Relaxed structures: P-3m1 TiTe2(0001) on P63mc CdS(11-20)

4 cells of TiTe2(0001) on 1 of CdS(11-20), with [1-100] along [0001]; the film is strained by +3.2% and −5.0% in the plane and +1.6% along its normal. The learned potential PET-MAD placed the film on the substrate, for up to three pairs of terminations. DFT then relaxed up to 6 Å on each side of the interface, with the rest of the substrate held and the rest of the film rigid, and the same atoms of each slab alone.

The interface (18 Cd, 18 S, 16 Te and 8 Ti atoms), relaxed in r2SCAN+rVV10:
60
Lattice="6.7608 0 0 0 7.1867 0 0 0 43.2" pbc="T T F"
S 0.743 2.268 6.665
S 4.123 4.918 6.669
Cd 3.047 2.802 7.283
Cd 6.428 4.382 7.283
Cd 6.753 1.165 8.786
Cd 3.371 6.02 8.789
S 4.187 1.238 8.886
S 0.806 5.948 8.886
S 0.809 2.373 10.908
S 4.19 4.813 10.909
Cd 3.357 2.417 10.979
Cd 6.738 4.767 10.979
Cd 0.003 1.198 13.005
S 4.223 1.198 13.005
S 0.842 5.989 13.005
Cd 3.383 5.989 13.005
S 0.842 2.396 15.079
Cd 3.383 2.396 15.079
Cd 0.003 4.791 15.079
S 4.223 4.791 15.079
Cd 0.003 1.198 17.154
S 4.223 1.198 17.154
S 0.842 5.989 17.154
Cd 3.383 5.989 17.154
S 0.839 2.383 19.227
Cd 3.383 2.414 19.201
Cd 0.003 4.78 19.207
S 4.219 4.81 19.23
Cd 0.012 1.172 21.315
S 4.223 1.238 21.292
S 0.84 5.96 21.297
Cd 3.39 6.029 21.313
Cd 3.166 2.751 23.002
Cd 6.544 4.457 23.019
S 0.8 2.26 23.426
S 4.175 4.947 23.429
Te 6.477 0.923 26.468
Te 3.112 2.724 26.467
Te 6.493 4.548 26.466
Te 3.096 6.35 26.466
Ti 1.92 0.936 28.193
Ti 5.341 2.723 28.168
Ti 1.961 4.549 28.169
Ti 5.3 6.338 28.192
Te 4.153 0.949 29.89
Te 0.783 2.749 29.877
Te 4.164 4.525 29.877
Te 0.773 6.324 29.889
Te 6.319 0.942 33.135
Te 2.938 2.739 33.135
Te 6.319 4.535 33.135
Te 2.938 6.332 33.135
Ti 1.775 0.934 34.855
Ti 5.156 2.731 34.855
Ti 1.775 4.528 34.855
Ti 5.156 6.324 34.855
Te 3.986 0.943 36.585
Te 0.606 2.739 36.585
Te 3.986 4.536 36.585
Te 0.606 6.333 36.585

The strained slab of P-3m1 TiTe2(0001) alone (16 Te and 8 Ti atoms), relaxed in r2SCAN+rVV10:
24
Lattice="6.7608 0 0 0 7.1867 0 0 0 24" pbc="T T F"
Te 6.493 0.944 6.948
Te 3.111 2.74 6.948
Te 6.492 4.537 6.948
Te 3.111 6.334 6.948
Ti 1.948 0.945 8.667
Ti 5.328 2.74 8.666
Ti 1.948 4.538 8.667
Ti 5.328 6.334 8.666
Te 4.169 0.944 10.37
Te 0.788 2.741 10.37
Te 4.169 4.537 10.369
Te 0.788 6.334 10.37
Te 6.336 0.945 13.605
Te 2.955 2.742 13.605
Te 6.336 4.539 13.605
Te 2.955 6.335 13.605
Ti 1.793 0.938 15.326
Ti 5.173 2.734 15.326
Ti 1.793 4.531 15.326
Ti 5.173 6.328 15.326
Te 4.004 0.946 17.055
Te 0.623 2.743 17.055
Te 4.004 4.539 17.055
Te 0.623 6.336 17.055
